Relaxed structures: Imma BaAg2(011) on Fm-3m TaN(100)

4 cells of BaAg2(011) on 12 of TaN(100), with [3-11] along [011]; the film is strained by +2.1% and −1.1% in the plane and −0.4% along its normal. The learned potential PET-MAD placed the film on the substrate, for up to three pairs of terminations. DFT then relaxed up to 6 Å on each side of the interface, with the rest of the substrate held and the rest of the film rigid, and the same atoms of each slab alone.

The interface (32 Ag, 16 Ba, 72 N and 72 Ta atoms), relaxed in r2SCAN+rVV10:
192
Lattice="-9.3095 0 0 -3.1032 -12.4126 0 0 0 38.4" pbc="T T F"
N -9.587 -9.41 7.532
N -6.484 -9.41 7.532
N -3.381 -9.41 7.532
N -9.587 -6.307 7.532
N -6.484 -6.307 7.532
N -3.381 -6.307 7.532
N -9.587 -3.204 7.532
N -6.484 -3.204 7.532
N -3.381 -3.204 7.532
N -6.484 -0.101 7.532
N -3.381 -0.101 7.532
N -0.277 -0.101 7.532
Ta -11.14 -10.965 7.893
Ta -8.037 -10.965 7.893
Ta -4.934 -10.965 7.893
Ta -11.14 -7.862 7.893
Ta -8.037 -7.862 7.893
Ta -4.934 -7.862 7.893
Ta -8.037 -4.759 7.893
Ta -4.934 -4.759 7.893
Ta -1.831 -4.759 7.893
Ta -8.037 -1.655 7.893
Ta -4.934 -1.655 7.893
Ta -1.831 -1.655 7.893
Ta -9.547 -9.388 9.818
Ta -6.444 -9.388 9.818
Ta -3.341 -9.388 9.818
Ta -9.547 -6.285 9.818
Ta -6.444 -6.285 9.818
Ta -3.341 -6.285 9.818
Ta -9.547 -3.182 9.818
Ta -6.444 -3.182 9.818
Ta -3.341 -3.182 9.818
Ta -6.444 -0.079 9.818
Ta -3.341 -0.079 9.818
Ta -0.238 -0.079 9.818
N -11.098 -10.936 10.069
N -7.995 -10.936 10.069
N -4.892 -10.936 10.069
N -11.098 -7.833 10.069
N -7.995 -7.833 10.069
N -4.892 -7.833 10.069
N -7.995 -4.73 10.069
N -4.892 -4.73 10.069
N -1.789 -4.73 10.069
N -7.995 -1.627 10.069
N -4.892 -1.627 10.069
N -1.789 -1.627 10.069
N -9.61 -9.402 12.073
N -6.507 -9.402 12.073
N -3.404 -9.402 12.073
N -9.61 -6.299 12.073
N -6.507 -6.299 12.073
N -3.404 -6.299 12.073
N -9.61 -3.196 12.073
N -6.507 -3.196 12.073
N -3.404 -3.196 12.073
N -6.507 -0.093 12.073
N -3.404 -0.093 12.073
N -0.301 -0.093 12.073
Ta -11.154 -10.951 12.284
Ta -8.05 -10.951 12.284
Ta -4.947 -10.951 12.284
Ta -11.154 -7.848 12.284
Ta -8.05 -7.848 12.284
Ta -4.947 -7.848 12.284
Ta -8.05 -4.744 12.284
Ta -4.947 -4.744 12.284
Ta -1.844 -4.744 12.284
Ta -8.05 -1.641 12.284
Ta -4.947 -1.641 12.284
Ta -1.844 -1.641 12.284
Ta -9.28 -9.184 14.239
Ta -3.071 -6.078 14.238
Ta -6.178 -2.979 14.246
Ta -9.301 -12.307 14.255
Ta -6.189 -12.295 14.252
Ta -3.09 -12.296 14.259
Ta -6.211 -9.194 14.263
Ta -3.087 -9.215 14.257
Ta -9.308 -6.093 14.266
Ta -6.205 -6.09 14.261
Ta -9.307 -2.99 14.254
Ta -3.097 -2.99 14.262
N -7.761 -10.757 14.543
N -10.845 -10.749 14.516
N -4.656 -10.75 14.538
N -10.861 -7.657 14.534
N -4.642 -7.654 14.478
N -7.757 -4.533 14.516
N -4.652 -4.548 14.529
N -7.757 -1.449 14.525
N -4.648 -1.431 14.536
N -1.555 -1.437 14.542
N -7.758 -7.641 14.568
N -1.553 -4.534 14.566
N -12.395 -12.394 16.542
N -9.466 -12.323 16.546
N -6.317 -12.333 16.529
N -9.336 -9.27 16.515
N -3.041 -6.196 16.527
N -6.154 -3.113 16.522
N -6.218 -9.249 16.562
N -3.283 -9.198 16.552
Ta -4.731 -7.527 16.637
N -9.381 -6.142 16.563
N -6.37 -6.096 16.554
N -9.432 -2.998 16.552
N -3.222 -3.029 16.565
Ta -4.709 -10.854 16.743
Ta -10.96 -10.714 16.696
Ta -4.684 -4.731 16.742
Ta -7.823 -4.48 16.715
Ta -7.79 -1.595 16.733
Ta -4.778 -1.455 16.735
Ta -7.855 -10.834 16.77
Ta -10.925 -7.822 16.756
Ta -7.832 -7.714 16.771
Ta -1.633 -4.573 16.772
Ta -1.647 -1.445 16.759
Ta -3.18 -12.189 18.671
Ta -9.306 -9.249 18.727
Ta -6.297 -9.107 18.68
Ta -9.29 -6.102 18.696
Ta -3.139 -6.05 18.707
Ta -6.29 -2.878 18.685
Ta -3.088 -0.031 18.747
Ta -9.271 -12.313 18.769
Ta -3.159 -9.375 18.773
N -4.646 -7.699 18.758
Ta -6.371 -6.241 18.774
Ta -9.449 -3.165 18.777
Ta -3.028 -3.009 18.756
N -10.825 -10.804 18.912
N -7.732 -4.55 18.932
N -4.754 -4.552 18.92
N -7.885 -1.428 18.915
N -7.701 -10.777 19.015
N -4.826 -10.759 19.002
N -10.912 -7.68 18.952
N -4.649 -1.507 18.961
N -1.454 -1.458 19.023
N -7.896 -7.703 19.121
N -1.608 -4.661 19.099
Ag -4.528 -7.72 21.136
Ag -8.347 -4.632 21.308
Ag -9.958 -10.766 21.352
Ag -2.942 -1.481 21.422
Ba -4.959 -4.346 21.744
Ba -8.876 -1.238 21.735
Ba -6.671 -10.541 21.762
Ag -3.28 -10.101 21.818
Ba -10.541 -7.399 21.754
Ag -5.624 -0.819 21.771
Ag -7.046 -6.977 21.872
Ag -1.607 -3.85 21.869
Ag -4.219 -11.585 23.996
Ag -8.13 -8.439 24.004
Ag -2.651 -5.304 24.03
Ag -6.529 -2.265 23.989
Ba -4.7 -8.034 24.589
Ba -10.115 -11.166 24.692
Ba -8.579 -4.947 24.693
Ba -3.149 -1.845 24.75
Ag -6.74 -10.764 25.121
Ag -10.647 -7.666 25.124
Ag -5.197 -4.569 25.122
Ag -9.061 -1.471 25.106
Ba -4.307 -11.695 27.362
Ba -8.186 -8.592 27.362
Ba -2.756 -5.489 27.362
Ba -6.635 -2.386 27.362
Ag -7.665 -12.022 27.48
Ag -2.235 -8.919 27.48
Ag -6.114 -5.816 27.48
Ag -0.683 -2.712 27.48
Ag -10.248 -11.297 28.462
Ag -4.818 -8.194 28.462
Ag -8.697 -5.09 28.462
Ag -3.266 -1.987 28.462
Ag -6.326 -10.239 29.76
Ag -10.205 -7.136 29.76
Ag -4.774 -4.033 29.76
Ag -8.653 -0.93 29.76
Ag -8.951 -9.563 30.372
Ag -3.521 -6.46 30.372
Ag -7.399 -3.357 30.372
Ag -1.969 -0.254 30.372
Ba -2.977 -9.855 30.804
Ba -6.856 -6.752 30.804
Ba -1.425 -3.649 30.804
Ba -5.304 -0.546 30.804

The slab of Fm-3m TaN(100) alone (72 N and 72 Ta atoms), relaxed in r2SCAN+rVV10:
144
Lattice="-9.3095 0 0 -3.1032 -12.4126 0 0 0 25.6" pbc="T T F"
N -9.587 -9.41 7.028
N -6.484 -9.41 7.028
N -3.381 -9.41 7.028
N -9.587 -6.307 7.028
N -6.484 -6.307 7.028
N -3.381 -6.307 7.028
N -9.587 -3.204 7.028
N -6.484 -3.204 7.028
N -3.381 -3.204 7.028
N -6.484 -0.101 7.028
N -3.381 -0.101 7.028
N -0.277 -0.101 7.028
Ta -11.14 -10.965 7.389
Ta -8.037 -10.965 7.389
Ta -4.934 -10.965 7.389
Ta -11.14 -7.862 7.389
Ta -8.037 -7.862 7.389
Ta -4.934 -7.862 7.389
Ta -8.037 -4.759 7.389
Ta -4.934 -4.759 7.389
Ta -1.831 -4.759 7.389
Ta -8.037 -1.655 7.389
Ta -4.934 -1.655 7.389
Ta -1.831 -1.655 7.389
Ta -9.547 -9.388 9.314
Ta -6.444 -9.388 9.314
Ta -3.341 -9.388 9.314
Ta -9.547 -6.285 9.314
Ta -6.444 -6.285 9.314
Ta -3.341 -6.285 9.314
Ta -9.547 -3.182 9.314
Ta -6.444 -3.182 9.314
Ta -3.341 -3.182 9.314
Ta -6.444 -0.079 9.314
Ta -3.341 -0.079 9.314
Ta -0.238 -0.079 9.314
N -11.098 -10.936 9.565
N -7.995 -10.936 9.565
N -4.892 -10.936 9.565
N -11.098 -7.833 9.565
N -7.995 -7.833 9.565
N -4.892 -7.833 9.565
N -7.995 -4.73 9.565
N -4.892 -4.73 9.565
N -1.789 -4.73 9.565
N -7.995 -1.627 9.565
N -4.892 -1.627 9.565
N -1.789 -1.627 9.565
N -9.61 -9.402 11.569
N -6.507 -9.402 11.569
N -3.404 -9.402 11.569
N -9.61 -6.299 11.569
N -6.507 -6.299 11.569
N -3.404 -6.299 11.569
N -9.61 -3.196 11.569
N -6.507 -3.196 11.569
N -3.404 -3.196 11.569
N -6.507 -0.093 11.569
N -3.404 -0.093 11.569
N -0.301 -0.093 11.569
Ta -11.154 -10.951 11.78
Ta -8.05 -10.951 11.78
Ta -4.947 -10.951 11.78
Ta -11.154 -7.848 11.78
Ta -8.05 -7.848 11.78
Ta -4.947 -7.848 11.78
Ta -8.05 -4.744 11.78
Ta -4.947 -4.744 11.78
Ta -1.844 -4.744 11.78
Ta -8.05 -1.641 11.78
Ta -4.947 -1.641 11.78
Ta -1.844 -1.641 11.78
Ta -12.362 -12.368 13.741
Ta -9.264 -12.36 13.741
Ta -6.162 -12.359 13.741
Ta -9.262 -9.26 13.741
Ta -6.155 -9.264 13.741
Ta -3.06 -9.256 13.742
Ta -9.259 -6.16 13.741
Ta -6.163 -6.154 13.741
Ta -3.054 -6.161 13.741
Ta -6.156 -3.058 13.74
Ta -3.055 -3.054 13.741
Ta -9.266 -3.049 13.741
N -10.828 -10.809 14.049
N -4.621 -7.707 14.05
N -7.724 -4.603 14.047
N -4.615 -4.611 14.05
N -1.515 -4.607 14.048
N -7.718 -1.507 14.049
N -4.62 -1.501 14.048
N -1.518 -1.5 14.048
N -7.722 -10.812 14.052
N -4.616 -10.816 14.05
N -10.822 -7.712 14.053
N -7.72 -7.712 14.051
N -9.361 -12.408 16.024
N -6.258 -12.409 16.025
N -9.356 -9.307 16.027
N -6.25 -9.31 16.027
N -3.154 -9.302 16.027
N -9.357 -6.204 16.024
N -6.258 -6.198 16.025
N -3.148 -6.206 16.024
N -9.363 -3.096 16.022
N -6.252 -3.106 16.021
N -3.154 -3.1 16.022
N -0.043 -0.005 16.024
Ta -4.7 -4.653 16.25
Ta -1.598 -4.652 16.249
Ta -7.81 -4.648 16.248
Ta -7.801 -1.554 16.25
Ta -4.704 -1.551 16.25
Ta -1.603 -1.546 16.249
Ta -10.911 -10.858 16.252
Ta -7.804 -10.857 16.252
Ta -4.695 -10.864 16.251
Ta -10.904 -7.755 16.253
Ta -7.8 -7.756 16.252
Ta -4.704 -7.752 16.252
Ta -12.368 -12.372 18.174
Ta -9.264 -12.371 18.174
Ta -6.163 -12.373 18.175
Ta -9.267 -9.272 18.177
Ta -6.165 -9.269 18.176
Ta -3.062 -9.269 18.177
Ta -9.267 -6.171 18.174
Ta -6.163 -6.174 18.175
Ta -3.061 -6.172 18.175
Ta -9.264 -3.066 18.172
Ta -6.16 -3.063 18.173
Ta -3.055 -3.065 18.172
N -10.823 -10.824 18.573
N -7.719 -10.822 18.574
N -4.618 -10.822 18.571
N -10.824 -7.721 18.576
N -7.723 -7.72 18.575
N -4.617 -7.724 18.577
N -7.718 -4.621 18.566
N -4.617 -4.618 18.567
N -1.514 -4.619 18.569
N -7.719 -1.513 18.569
N -4.616 -1.515 18.57
N -1.511 -1.514 18.569

The strained slab of Imma BaAg2(011) alone (32 Ag and 16 Ba atoms), relaxed in r2SCAN+rVV10:
48
Lattice="-9.3095 0 0 -3.1032 -12.4126 0 0 0 22.4" pbc="T T F"
Ba -6.153 -10.057 6.612
Ba -10.032 -6.954 6.612
Ba -4.602 -3.851 6.612
Ba -8.481 -0.748 6.612
Ag -9.494 -10.336 6.995
Ag -4.064 -7.233 6.995
Ag -7.942 -4.13 6.995
Ag -2.512 -1.026 6.995
Ag -2.818 -9.67 7.623
Ag -6.697 -6.567 7.623
Ag -1.266 -3.463 7.623
Ag -5.146 -0.36 7.623
Ag -4.317 -11.723 8.918
Ag -8.196 -8.62 8.918
Ag -2.766 -5.517 8.918
Ag -6.645 -2.414 8.918
Ag -6.917 -11.014 9.9
Ag -10.796 -7.911 9.9
Ag -5.366 -4.808 9.9
Ag -9.245 -1.705 9.9
Ba -10.265 -11.323 10.015
Ba -4.835 -8.22 10.015
Ba -8.714 -5.117 10.015
Ba -3.283 -2.014 10.015
Ba -4.404 -11.796 12.363
Ba -8.283 -8.693 12.363
Ba -2.852 -5.59 12.363
Ba -6.731 -2.487 12.363
Ag -7.762 -12.123 12.48
Ag -2.331 -9.02 12.48
Ag -6.21 -5.917 12.48
Ag -0.78 -2.813 12.48
Ag -10.345 -11.398 13.462
Ag -4.914 -8.295 13.462
Ag -8.793 -5.191 13.462
Ag -3.363 -2.088 13.462
Ag -6.423 -10.34 14.76
Ag -10.302 -7.237 14.76
Ag -4.871 -4.134 14.76
Ag -8.75 -1.031 14.76
Ag -9.048 -9.665 15.373
Ag -3.617 -6.561 15.373
Ag -7.496 -3.458 15.373
Ag -2.065 -0.355 15.373
Ba -3.074 -9.956 15.804
Ba -6.953 -6.853 15.804
Ba -1.522 -3.75 15.804
Ba -5.401 -0.647 15.804
